Relaxed structures from a DFT study of one CO2 molecule in porous organosilicate glass (SiCOH) with two methyl groups to three Si (modelled as Si27C18O45H54)

They can include metastable forms, forms that only their symmetry keeps from distorting, and reference structures, such as a clean host or a free molecule. Many lattices were held, and may come from another functional. Learned potentials proposed many of the starting structures, and made any amorphous part.

A cell of the film with one added CO2 (19 C, 54 H, 47 O and 27 Si atoms), relaxed in r2SCAN+rVV10:
147
Lattice="13.2797 -0.2623 0.3669 -0.2554 13.3476 0.0317 0.3638 0.0324 12.6453" pbc="T T T"
O 4.116 11.412 0.153
Si 6.629 3.293 0.3
O 10.109 1.569 0.416
O 3.334 0.475 0.546
O 8.222 3.396 0.542
O 4.162 6.514 0.606
Si 3.689 8.053 0.708
O 5.004 8.998 0.652
O 6.674 10.999 0.721
Si 11.973 4.655 0.991
Si 12.037 12.325 1.021
Si 7.405 12.382 1.082
O 11.651 8.312 1.165
Si 9.507 2.771 1.301
H 1.313 2.506 1.432
O 10.626 3.902 1.498
O 6.559 0.106 1.559
O 5.928 2.653 1.612
H 12.486 1.295 1.722
H 0.604 5.962 1.747
O 11.95 10.876 1.731
H 2.854 3.274 1.816
O 0.526 9.372 2.05
Si 3.013 0.863 2.089
C 2.159 2.485 2.125
O 2.89 8.24 2.088
C 12.323 0.335 2.222
Si 12.226 9.376 2.234
O 8.498 12.122 2.243
C 12.954 5.218 2.44
Si 5.939 1.287 2.476
H 11.36 0.392 2.74
O 9.086 2.201 2.747
O 1.909 13.028 2.834
O 4.433 0.933 2.905
H 13.114 0.178 2.958
H 12.378 5.945 3.023
Si 1.827 9.085 2.976
H 1.795 2.727 3.128
H 13.22 4.382 3.096
O 2.521 10.502 3.376
O 11.47 9.134 3.644
O 6.812 1.464 3.826
Si 8.55 11.989 3.87
Si 2.028 11.912 4.016
Si 8.416 1.626 4.107
H 6.883 10.204 4.121
H 0.968 7.144 4.187
H 6.124 11.796 4.15
O 9.846 11.118 4.26
O 9.018 0.149 4.433
C 1.373 8.119 4.477
C 6.994 11.227 4.494
O 0.522 11.7 4.586
H 8.825 8.178 4.839
H 11.646 -0.011 4.867
Si 10.638 9.829 4.856
H 4.215 12.433 5.005
H 2.246 7.949 5.116
H 0.615 8.656 5.058
H 8.299 3.749 5.311
C 3.18 12.429 5.354
C 8.722 2.76 5.512
C 9.494 8.597 5.596
H 6.964 11.2 5.588
H 3.206 0.091 5.675
H 9.797 2.877 5.684
C 12.07 -0.095 5.867
H 12.752 0.75 6.023
O 0.102 5.147 6.043
H 10.059 7.775 6.045
O 11.666 10.38 5.992
Si 12.685 11.644 6.113
H 3.1 11.743 6.204
H 8.271 2.374 6.431
H 8.883 9.051 6.383
H 11.252 -0.001 6.586
C 12.841 5.837 6.821
O 12.293 6.782 7.234
O 0.137 11.84 7.203
H 1.8 1.326 7.385
H 10.265 1.936 7.919
H 11.763 2.875 7.901
H 2.953 3.865 8.046
H 2.912 0.16 8.133
C 1.952 0.67 8.251
H 6.235 0.714 8.328
H 4.418 4.741 8.496
Si 0.302 12.832 8.482
H 7.035 2.271 8.608
C 10.996 2.446 8.553
H 0.368 4.622 8.661
C 3.403 4.494 8.821
H 2.832 5.426 8.868
H 1.162 8.948 8.906
O 12.437 0.033 8.982
H 2.022 1.295 9.147
C 6.784 1.308 9.065
H 10.476 3.26 9.069
H 2.391 7.694 9.169
H 2.85 9.401 9.16
H 7.722 0.794 9.302
C 2.069 8.697 9.467
Si 11.705 1.249 9.758
O 0.534 11.901 9.792
H 6.221 5.947 9.899
C 13.319 4.64 10.034
H 12.253 4.884 9.997
H 0.573 5.809 9.97
H 11.509 7.655 10.125
H 4.943 7.151 10.161
H 5.305 9.809 10.241
O 4.396 2.315 10.31
Si 3.427 3.609 10.443
H 6.362 11.23 10.364
O 10.474 0.627 10.628
Si 5.804 1.555 10.599
C 5.752 6.596 10.647
H 7.02 9.613 10.645
O 12.788 1.939 10.761
Si 0.356 3.514 10.846
C 6.142 10.248 10.794
O 1.934 3.114 10.852
H 11.581 9.249 10.895
H 6.507 7.316 10.976
C 11.319 8.197 11.057
O 2.739 12.447 11.1
O 5.429 0.107 11.241
Si 1.243 11.839 11.239
H 10.246 8.15 11.268
Si 1.769 8.799 11.283
O 6.699 2.415 11.647
O 3.994 4.561 11.632
O 0.61 7.759 11.747
O 1.284 10.292 11.7
Si 5.151 5.61 12.083
O 3.138 8.439 12.065
Si 3.951 12.809 12.112
Si 10.282 0.256 12.187
O 0.451 12.68 12.359
O 8.532 13.009 12.427
Si 12.288 7.497 12.451
Si 5.745 10.436 12.583
O 13.201 3.65 12.725
O 6.406 4.804 12.723
O 11.875 5.946 12.712
O 11.117 12.508 12.672

A cell of the film with one added CO2 (19 C, 54 H, 47 O and 27 Si atoms), relaxed in r2SCAN+rVV10:
147
Lattice="13.2797 -0.2623 0.3669 -0.2554 13.3476 0.0317 0.3638 0.0324 12.6453" pbc="T T T"
Si 6.665 3.294 0.286
O 10.145 1.575 0.395
O 3.394 0.48 0.529
O 8.257 3.402 0.528
O 4.199 6.513 0.605
Si 3.717 8.049 0.713
O 5.028 9 0.658
O 6.713 10.993 0.737
Si 12.004 4.667 0.966
Si 12.097 12.348 1.023
O 11.668 8.36 1.129
Si 7.447 12.376 1.093
Si 9.544 2.777 1.281
H 1.373 2.519 1.397
O 10.662 3.908 1.48
O 6.604 0.106 1.561
O 5.967 2.652 1.599
H 12.532 1.326 1.702
H 0.651 5.959 1.707
H 2.915 3.28 1.793
O 12.037 10.907 1.75
Si 3.062 0.868 2.07
C 2.213 2.494 2.096
O 2.923 8.227 2.097
O 0.55 9.332 2.052
C 12.378 0.37 2.211
Si 12.262 9.388 2.222
O 8.534 12.121 2.261
C 13.009 5.206 2.407
Si 5.982 1.292 2.471
H 11.414 0.423 2.729
O 9.125 2.201 2.726
H 0.009 4.619 2.671
O 1.948 13.036 2.811
H 13.17 0.226 2.949
O 4.475 0.936 2.898
H 12.445 5.917 3.021
Si 1.857 9.074 2.98
H 1.841 2.738 3.096
O 2.542 10.506 3.344
O 11.481 9.149 3.619
O 6.853 1.482 3.821
Si 8.581 12.008 3.889
Si 2.061 11.916 3.99
Si 8.458 1.647 4.096
H 6.902 10.236 4.148
H 6.155 11.832 4.173
H 0.998 7.162 4.262
O 9.87 11.132 4.293
O 9.058 0.172 4.439
C 1.423 8.141 4.504
C 7.021 11.259 4.519
O 0.556 11.712 4.565
Si 10.673 9.833 4.848
H 11.694 -0.009 4.862
H 8.797 8.25 4.863
H 4.248 12.432 4.986
H 2.307 7.982 5.131
H 0.683 8.696 5.091
H 8.37 3.793 5.26
C 3.212 12.427 5.331
C 8.778 2.802 5.483
H 9.855 2.904 5.648
C 9.549 8.579 5.586
H 6.991 11.235 5.613
H 3.237 0.087 5.655
C 12.102 -0.103 5.869
H 10.126 7.699 5.884
H 12.778 0.742 6.044
O 11.716 10.368 5.98
Si 12.728 11.64 6.103
H 3.13 11.738 6.178
H 8.321 2.443 6.41
H 9.036 8.962 6.472
H 11.273 -0.023 6.576
O 11.886 5.292 6.559
O 0.185 11.827 7.19
H 1.859 1.302 7.371
C 11.071 5.564 7.352
H 11.749 2.804 7.847
H 10.257 1.858 7.908
H 3.038 3.856 8.021
H 2.959 0.137 8.134
O 10.255 5.84 8.141
C 2.001 0.653 8.242
H 6.235 0.798 8.278
C 10.994 2.387 8.52
H 4.476 4.764 8.494
Si 0.349 12.816 8.472
H 7.058 2.334 8.608
H 0.318 4.673 8.603
C 3.458 4.501 8.8
H 2.868 5.421 8.827
H 1.208 8.995 8.908
O 12.481 0.011 8.972
C 6.797 1.358 9.031
H 10.476 3.207 9.027
H 2.068 1.283 9.134
H 7.73 0.823 9.242
H 2.423 7.727 9.156
H 2.897 9.432 9.175
C 2.11 8.728 9.469
Si 11.733 1.224 9.739
O 0.582 11.888 9.784
H 0.571 5.829 9.929
H 6.257 5.954 9.895
C 13.309 4.663 9.996
H 12.241 4.906 10.01
H 11.48 7.622 10.117
H 4.988 7.166 10.158
H 5.383 9.78 10.245
O 4.417 2.323 10.317
Si 3.456 3.625 10.426
H 6.427 11.21 10.367
O 10.519 0.595 10.625
Si 5.834 1.569 10.58
C 5.79 6.602 10.644
O 12.813 1.949 10.718
H 7.094 9.6 10.67
O 1.952 3.142 10.807
Si 0.371 3.533 10.798
H 11.599 9.239 10.837
C 6.21 10.23 10.804
H 6.551 7.313 10.979
C 11.322 8.197 11.035
O 2.784 12.453 11.087
O 5.474 0.111 11.208
Si 1.289 11.846 11.234
H 10.253 8.173 11.267
Si 1.8 8.811 11.284
O 6.736 2.416 11.633
O 4.013 4.576 11.619
O 0.624 7.779 11.722
O 1.329 10.306 11.715
Si 5.18 5.614 12.075
O 3.159 8.429 12.073
Si 4.002 12.814 12.091
Si 10.325 0.247 12.189
O 0.497 12.706 12.341
Si 12.303 7.519 12.432
O 8.579 12.994 12.437
Si 5.791 10.432 12.586
O 13.216 3.671 12.676
O 6.432 4.8 12.712
O 11.893 5.972 12.713
O 11.162 12.508 12.69
O 4.531 11.45 12.777

A cell of the film with one added CO2 (19 C, 54 H, 47 O and 27 Si atoms), relaxed in r2SCAN+rVV10:
147
Lattice="12.8993 0.5674 -0.1927 0.5635 13.8189 0.6323 -0.2116 0.6282 13.1266" pbc="T T T"
H 8.176 2.688 0.061
O 0.876 2.883 0.434
H 3.958 0.512 0.639
O 10.171 6.722 0.56
C 7.642 2.067 0.787
O 0.994 12.492 0.759
H 6.636 2.473 0.922
Si 8.189 14.137 0.861
O 7.031 10.654 1.006
O 9.659 13.464 1.074
O 1.886 6.056 1.287
H 8.174 2.152 1.741
O 11.114 11.368 1.664
O 7.106 13.242 1.685
O 0.817 0.666 1.823
H 4.339 11.831 1.849
Si 0.526 2.246 1.872
O 11.868 3.12 2.032
Si 10.728 6.663 2.091
O 12.351 6.754 2.054
Si 6.755 11.728 2.195
Si 10.678 12.856 2.167
H 1.028 8.875 2.262
Si 0.71 13.014 2.267
O 11.999 13.774 2.266
Si 1.014 6.466 2.599
O 10.338 5.197 2.709
C 4.997 11.65 2.705
H 10.352 8.98 2.816
O 1.454 2.912 3.026
H 8.896 8.002 3.032
C 9.987 7.992 3.115
C 1.296 8.208 3.087
H 4.753 10.663 3.109
Si 11.158 3.925 3.257
H 2.343 8.386 3.346
H 2.392 11.528 3.266
O 7.761 11.356 3.425
H 0.751 10.929 3.518
C 1.37 11.831 3.502
H 4.784 12.398 3.476
O 9.988 12.782 3.623
H 7.137 2.754 3.665
O 1.455 5.46 3.807
O 10.145 2.946 4.036
H 0.683 8.472 3.955
H 5.56 2.061 4.082
Si 1.078 3.95 4.229
H 10.243 7.835 4.169
O 12.36 4.397 4.263
C 6.533 2.359 4.487
Si 8.71 12.181 4.458
H 1.359 12.267 4.506
H 12.57 1.193 4.611
H 11.887 13.792 4.918
O 7.834 13.424 5.035
H 2.236 0.557 5.112
H 6.362 3.177 5.195
Si 7.366 0.944 5.319
Si 10.349 1.957 5.329
H 9.898 10.256 5.4
O 8.936 1.236 5.61
O 1.864 3.567 5.572
C 12.232 14.533 5.642
C 9.327 11.098 5.804
H 3.768 1.042 5.859
C 2.704 0.872 6.051
H 8.5 10.699 6.399
H 9.983 11.665 6.473
O 10.7 2.885 6.612
H 12.52 14.021 6.566
Si 1.916 2.395 6.715
H 12.224 5.594 6.695
O 6.667 0.644 6.755
O 0.393 2.084 7.181
H 3.187 13.867 7.4
Si 11.931 3.327 7.571
C 12.056 5.159 7.685
H 8.026 3.283 7.889
O 2.733 3.005 7.975
H 11.134 5.591 8.088
Si 6.578 1.313 8.233
O 5.177 2.126 8.33
H 12.881 5.454 8.341
H 12.035 12.422 8.47
H 8.94 1.942 8.576
C 7.974 2.453 8.602
O 11.622 2.657 9.024
Si 3.842 2.636 9.098
H 10.397 12.4 9.157
C 11.426 12.732 9.325
H 11.432 13.827 9.364
H 4.505 4.962 9.473
H 7.842 2.874 9.605
O 7.132 13.898 9.927
O 3.275 1.415 10.018
C 4.193 4.131 10.113
H 9.632 5.766 10.264
Si 11.996 2.72 10.594
H 3.302 4.446 10.666
O 12.339 10.406 10.748
H 4.997 3.944 10.834
O 12.839 4.104 10.84
H 8.57 7.068 10.822
Si 12.1 12.023 10.874
H 7.552 9.107 11.15
O 0.082 0.928 11.162
C 9.214 6.25 11.154
O 3.414 10.353 11.165
H 9.772 3.426 11.347
H 3.731 7.398 11.323
H 9.962 1.668 11.439
O 11.351 8.081 11.53
O 0.633 12.122 11.463
Si 6.934 13.516 11.472
C 10.468 2.625 11.613
H 8.585 5.521 11.675
O 7.618 12.082 11.738
H 5.961 9.416 11.846
Si 12.344 9.293 11.927
O 5.365 13.425 11.856
O 1.254 5.58 12.04
Si 4.054 14.377 12.014
C 7.025 9.32 12.085
O 11.062 12.256 12.127
O 2.814 13.344 12.206
Si 0.145 4.448 12.348
Si 10.553 6.855 12.255
C 3.096 10.454 12.284
Si 1.208 13.348 12.345
C 3.603 7.143 12.379
O 0.944 8.188 12.363
O 7.628 14.669 12.397
O 11.631 5.676 12.572
H 4.166 6.226 12.578
H 4.507 2.345 12.72
H 10.677 2.697 12.686
C 3.636 1.69 12.827
Si 1.839 6.898 12.813
H 7.161 8.469 12.758
Si 7.679 10.867 12.819
H 2.748 2.327 12.904
H 4.045 7.939 12.986
O 9.237 10.662 13.237
O 11.794 10.018 13.288
O 2.796 10.531 13.412
Si 10.728 11.249 13.364

A cell of the film with one added CO2 (19 C, 54 H, 47 O and 27 Si atoms), relaxed in r2SCAN+rVV10:
147
Lattice="12.8993 0.5674 -0.1927 0.5635 13.8189 0.6323 -0.2116 0.6282 13.1266" pbc="T T T"
H 8.143 2.689 0.03
O 0.845 2.896 0.459
O 10.184 6.694 0.563
H 3.974 0.481 0.653
C 7.609 2.067 0.756
O 1.058 12.317 0.829
Si 8.162 14.136 0.836
H 6.602 2.472 0.889
O 7.048 10.65 1.026
O 9.637 13.472 1.046
O 1.976 6.062 1.252
H 8.138 2.155 1.711
O 11.029 11.333 1.651
O 7.082 13.243 1.666
O 0.792 0.622 1.756
H 4.318 11.775 1.795
Si 0.507 2.2 1.87
O 12.417 6.679 1.976
O 11.857 3.068 2.071
Si 10.791 6.641 2.073
Si 10.642 12.84 2.138
Si 6.734 11.734 2.192
O 11.99 13.716 2.22
H 1 8.836 2.279
Si 0.706 12.952 2.284
Si 1.069 6.417 2.555
O 10.381 5.195 2.724
C 4.965 11.644 2.669
H 10.503 8.978 2.774
O 1.456 2.825 3.031
H 9.03 8.042 3.051
C 10.122 8.006 3.101
C 1.294 8.158 3.087
H 4.738 10.67 3.114
Si 11.18 3.916 3.287
H 2.335 8.363 3.352
H 2.385 11.579 3.432
H 4.723 12.419 3.403
O 7.71 11.393 3.453
H 0.758 10.922 3.627
C 1.34 11.848 3.605
O 9.952 12.802 3.596
H 7.188 2.828 3.673
O 1.514 5.397 3.748
H 0.672 8.38 3.96
H 5.589 2.18 4.078
O 10.155 2.978 4.1
H 10.407 7.862 4.149
Si 1.117 3.904 4.21
O 12.401 4.388 4.269
C 6.569 2.446 4.488
Si 8.675 12.235 4.456
H 12.553 1.169 4.618
H 1.263 12.32 4.588
H 11.841 13.811 4.87
O 7.815 13.499 5.009
H 2.335 0.528 5.116
H 6.419 3.265 5.201
Si 7.355 1.003 5.316
Si 10.352 1.953 5.365
H 9.836 10.311 5.436
O 1.915 3.539 5.549
O 8.925 1.257 5.643
C 12.204 14.511 5.625
H 3.859 1.062 5.849
C 9.294 11.179 5.823
C 2.801 0.863 6.049
H 8.472 10.821 6.45
H 9.978 11.752 6.459
H 12.48 13.953 6.526
O 6.623 0.699 6.736
Si 1.965 2.368 6.692
O 10.736 2.829 6.675
H 12.218 5.526 6.789
O 0.438 2.018 7.119
H 3.31 13.864 7.407
Si 12.005 3.232 7.601
C 12.13 5.059 7.774
H 7.967 3.322 7.899
O 2.728 3.012 7.971
Si 6.558 1.322 8.235
H 11.24 5.47 8.263
O 5.147 2.1 8.399
H 12.035 12.416 8.47
H 8.916 1.988 8.553
C 7.941 2.482 8.6
H 0.103 4.771 8.566
O 11.765 2.503 9.039
Si 3.804 2.648 9.125
H 10.393 12.369 9.147
C 11.416 12.716 9.322
H 11.407 13.811 9.362
H 4.504 4.969 9.477
O 3.25 12.035 9.47
H 7.813 2.885 9.611
O 7.161 13.878 9.896
O 3.185 1.46 10.054
C 4.16 4.153 10.121
H 9.528 5.83 10.239
C 3.422 11.271 10.337
Si 12.007 2.666 10.629
H 3.261 4.493 10.646
O 12.314 10.394 10.744
H 4.94 3.965 10.867
H 8.484 7.093 10.907
Si 12.086 12.012 10.874
O -0.039 3.478 11.047
H 7.399 9.105 11.131
H 9.754 3.473 11.194
C 9.148 6.266 11.169
H 3.634 7.331 11.156
O 3.605 10.486 11.183
O 0.016 0.882 11.37
H 9.885 1.715 11.37
Si 6.91 13.513 11.439
C 10.407 2.665 11.535
O 11.315 8.069 11.509
O 0.623 12.108 11.462
H 8.55 5.508 11.683
O 7.556 12.067 11.727
O 5.329 13.45 11.777
Si 12.311 9.275 11.919
H 5.857 9.424 11.935
O 1.236 5.561 12.034
Si 4.019 14.388 12.018
C 6.933 9.316 12.098
O 11.05 12.25 12.128
Si 10.526 6.839 12.238
C 3.567 7.19 12.239
O 2.802 13.329 12.223
Si 0.13 4.427 12.342
O 0.9 8.164 12.369
Si 1.202 13.28 12.412
O 7.596 14.661 12.373
O 11.597 5.644 12.513
H 4.211 6.351 12.517
H 10.555 2.776 12.616
H 4.496 2.331 12.735
H 3.952 8.094 12.719
C 3.632 1.669 12.85
Si 1.841 6.894 12.767
H 7.103 8.458 12.757
Si 7.635 10.851 12.807
H 2.742 2.301 12.95
O 9.205 10.627 13.165
O 11.757 9.999 13.28
Si 10.686 11.225 13.341

A cell of the film with one added CO2 (19 C, 54 H, 47 O and 27 Si atoms), relaxed in r2SCAN+rVV10:
147
Lattice="12.8993 0.5674 -0.1927 0.5635 13.8189 0.6323 -0.2116 0.6282 13.1266" pbc="T T T"
Si 7.624 0.415 0.245
O 0.828 2.953 0.457
H 3.852 0.466 0.628
C 7.604 2.21 0.638
O 10.112 6.66 0.6
O 1.098 12.323 0.824
H 6.601 2.573 0.88
O 6.961 10.823 1.01
O 9.678 13.611 1.094
O 1.911 6.124 1.268
H 8.265 2.446 1.478
O 0.848 0.652 1.72
O 10.976 11.403 1.712
O 7.147 13.374 1.794
Si 0.524 2.221 1.857
O 12.355 6.666 1.997
O 11.87 3.045 2.076
Si 10.73 6.593 2.105
H 4.366 12.006 2.058
Si 10.667 12.937 2.175
O 12.05 13.754 2.229
H 0.871 8.856 2.324
Si 6.791 11.844 2.26
Si 0.761 12.979 2.273
Si 0.999 6.439 2.578
O 10.354 5.134 2.745
H 10.356 8.919 2.786
C 5.064 11.776 2.87
O 1.467 2.853 3.02
H 8.946 7.916 3.143
C 10.04 7.935 3.147
C 1.178 8.179 3.128
H 4.828 10.774 3.242
Si 11.183 3.87 3.301
H 7.209 2.177 3.358
H 2.212 8.409 3.402
O 7.855 11.385 3.408
H 2.448 11.622 3.434
H 0.823 10.961 3.634
C 1.403 11.889 3.602
O 9.984 12.944 3.641
H 4.899 12.49 3.684
O 1.475 5.418 3.759
H 5.625 1.639 3.934
H 0.546 8.378 4
O 10.181 2.909 4.113
Si 1.112 3.912 4.21
H 10.374 7.825 4.184
C 6.606 2.008 4.253
O 12.4 4.363 4.279
Si 8.855 12.093 4.48
H 1.323 12.368 4.582
H 12.603 1.141 4.68
H 6.46 2.976 4.744
H 10.399 10.258 4.932
H 11.907 13.768 4.921
H 2.422 0.541 5.128
Si 7.429 0.809 5.378
Si 10.388 1.908 5.396
O 7.976 13.133 5.366
O 1.928 3.552 5.541
C 9.695 10.845 5.529
O 8.966 1.211 5.692
C 12.254 14.475 5.678
H 3.923 1.111 5.882
H 8.984 10.159 5.996
C 2.866 0.894 6.066
H 10.252 11.342 6.33
H 12.525 13.923 6.583
Si 1.997 2.388 6.691
O 10.769 2.811 6.688
O 6.645 0.742 6.798
H 12.219 5.521 6.79
O 0.476 2.015 7.117
H 3.385 13.898 7.428
Si 12.043 3.223 7.606
C 12.168 5.051 7.777
H 8.019 3.378 7.939
O 2.748 3.049 7.968
O 5.61 11.937 8.031
C 6.754 11.723 8.126
O 7.892 11.469 8.216
Si 6.584 1.403 8.279
H 11.3 5.461 8.303
O 5.187 2.208 8.42
H 0.164 4.76 8.535
H 11.853 12.454 8.509
H 8.952 2.028 8.586
C 7.986 2.538 8.64
O 11.819 2.496 9.048
Si 3.808 2.679 9.137
H 10.224 12.394 9.212
C 11.246 12.754 9.369
H 11.23 13.849 9.401
H 4.432 5.004 9.569
H 7.868 2.942 9.652
O 7.152 13.961 9.943
O 3.214 1.435 10.005
C 4.099 4.163 10.185
H 9.483 5.891 10.234
Si 12.025 2.698 10.638
H 3.183 4.465 10.704
O 12.195 10.451 10.794
H 4.872 3.974 10.937
H 8.419 7.116 10.937
Si 11.96 12.07 10.91
O -0.049 3.529 11.044
H 9.764 3.508 11.159
C 9.095 6.292 11.176
H 3.546 7.435 11.168
H 7.355 9.12 11.241
H 9.885 1.749 11.344
O 0.045 0.947 11.432
C 10.407 2.698 11.514
O 0.493 12.188 11.454
Si 6.907 13.546 11.476
O 11.23 8.117 11.57
H 8.509 5.509 11.667
O 7.565 12.093 11.704
O 5.332 13.459 11.815
H 5.79 9.54 11.945
O 1.178 5.636 12.039
Si 12.218 9.333 11.967
Si 3.99 14.363 11.983
O 2.773 13.298 12.13
C 6.849 9.39 12.173
O 10.954 12.303 12.191
Si 0.096 4.477 12.343
Si 10.464 6.855 12.263
C 3.488 7.285 12.25
O 0.816 8.233 12.399
Si 1.184 13.3 12.394
O 7.594 14.666 12.433
O 11.55 5.668 12.508
H 4.141 6.449 12.515
H 10.537 2.813 12.597
H 4.409 2.314 12.734
H 3.872 8.185 12.741
C 3.541 1.652 12.819
Si 1.766 6.967 12.785
Si 7.581 10.928 12.844
H 2.648 2.282 12.891
H 7.76 3.395 12.897
H 6.943 8.552 12.871
O 11.678 10.05 13.339
O 9.129 10.679 13.269
Si 10.614 11.281 13.411

A cell of the film with one added CO2 (19 C, 54 H, 47 O and 27 Si atoms), relaxed in r2SCAN+rVV10:
147
Lattice="12.8993 0.5674 -0.1927 0.5635 13.8189 0.6323 -0.2116 0.6282 13.1266" pbc="T T T"
H 8.172 2.705 0.051
O 0.838 2.921 0.457
H 3.868 0.431 0.614
O 10.184 6.687 0.558
C 7.627 2.092 0.776
O 1.101 12.294 0.802
H 6.621 2.504 0.894
Si 8.174 14.159 0.864
O 7.047 10.682 1.037
O 9.645 13.488 1.075
O 1.986 6.108 1.233
O 0.807 0.617 1.71
H 8.146 2.185 1.736
O 11.006 11.318 1.655
O 7.094 13.271 1.7
Si 0.515 2.191 1.854
H 4.338 11.796 1.863
O 12.426 6.648 1.951
O 11.865 3.045 2.068
Si 10.8 6.622 2.064
Si 10.659 12.833 2.144
Si 6.757 11.756 2.217
O 12.022 13.687 2.193
H 0.951 8.833 2.305
Si 0.738 12.938 2.251
Si 1.07 6.414 2.542
O 10.388 5.175 2.711
C 4.998 11.663 2.727
H 10.532 8.958 2.781
O 1.467 2.802 3.02
H 9.057 8.026 3.067
C 10.15 7.985 3.106
C 1.254 8.149 3.105
H 4.776 10.688 3.173
Si 11.193 3.902 3.281
H 2.289 8.373 3.38
H 2.429 11.596 3.422
O 7.757 11.399 3.457
H 4.767 12.437 3.465
H 0.809 10.921 3.614
C 1.38 11.854 3.584
O 10.001 12.801 3.618
H 7.256 2.83 3.706
O 1.535 5.381 3.715
H 0.624 8.346 3.978
H 5.653 2.173 4.081
O 10.175 2.968 4.106
Si 1.135 3.892 4.19
H 10.444 7.834 4.151
O 12.419 4.384 4.253
C 6.625 2.439 4.509
Si 8.722 12.228 4.471
H 12.597 1.18 4.614
H 1.29 12.334 4.562
H 11.889 13.819 4.86
O 7.861 13.486 5.036
H 2.381 0.53 5.087
H 6.462 3.251 5.226
Si 7.404 0.992 5.339
Si 10.394 1.947 5.371
H 9.877 10.292 5.446
O 1.939 3.536 5.528
C 12.251 14.515 5.62
O 8.976 1.239 5.665
H 3.901 1.064 5.828
C 9.332 11.157 5.834
C 2.843 0.865 6.023
H 8.5 10.797 6.449
H 10.008 11.727 6.481
H 12.532 13.951 6.515
Si 2.003 2.366 6.672
O 10.782 2.832 6.673
O 6.671 0.694 6.758
H 12.265 5.523 6.789
O 0.482 2.006 7.109
H 3.351 13.863 7.378
Si 12.055 3.227 7.598
C 12.195 5.052 7.775
O 2.773 3.007 7.947
H 8.014 3.33 7.895
Si 6.604 1.335 8.25
H 11.322 5.473 8.284
O 10.924 8.641 8.296
O 5.196 2.124 8.397
H 0.184 4.757 8.547
H 11.885 12.366 8.456
H 8.962 2.003 8.563
C 7.987 2.496 8.604
O 11.816 2.487 9.032
C 10.158 9.21 8.969
Si 3.83 2.625 9.114
H 10.269 12.421 9.2
C 11.316 12.717 9.323
H 11.365 13.812 9.334
H 4.48 4.946 9.535
H 7.857 2.909 9.611
O 9.37 9.777 9.622
O 7.199 13.904 9.923
O 3.216 1.396 9.992
C 4.143 4.109 10.155
H 9.498 5.918 10.196
Si 12.043 2.66 10.623
H 3.232 4.42 10.677
O 12.257 10.401 10.729
H 4.917 3.915 10.906
H 8.459 7.151 10.933
Si 12.015 12.021 10.868
O -0.017 3.481 11.039
C 9.126 6.311 11.148
H 3.606 7.342 11.111
H 7.315 9.141 11.133
H 9.787 3.467 11.175
H 9.911 1.708 11.347
O 0.063 0.892 11.382
O 0.545 12.129 11.435
C 10.435 2.655 11.518
O 11.311 8.07 11.499
Si 6.941 13.529 11.463
H 8.531 5.529 11.63
O 7.617 12.099 11.759
O 5.361 13.434 11.791
Si 12.297 9.286 11.91
H 5.785 9.557 11.915
O 1.214 5.587 12.029
Si 4.016 14.33 11.971
C 6.849 9.375 12.094
O 10.992 12.237 12.135
O 2.804 13.259 12.132
Si 10.514 6.842 12.226
C 3.553 7.205 12.194
Si 0.123 4.437 12.331
O 0.896 8.193 12.34
Si 1.211 13.258 12.375
O 7.603 14.688 12.403
O 11.574 5.634 12.478
H 4.195 6.361 12.463
H 10.577 2.762 12.6
H 4.432 2.281 12.728
Si 1.831 6.92 12.746
H 3.954 8.102 12.673
C 3.563 1.62 12.806
H 6.947 8.508 12.754
Si 7.629 10.866 12.818
H 2.67 2.251 12.873
O 9.185 10.574 13.192
O 11.749 9.997 13.277
Si 10.656 11.205 13.349
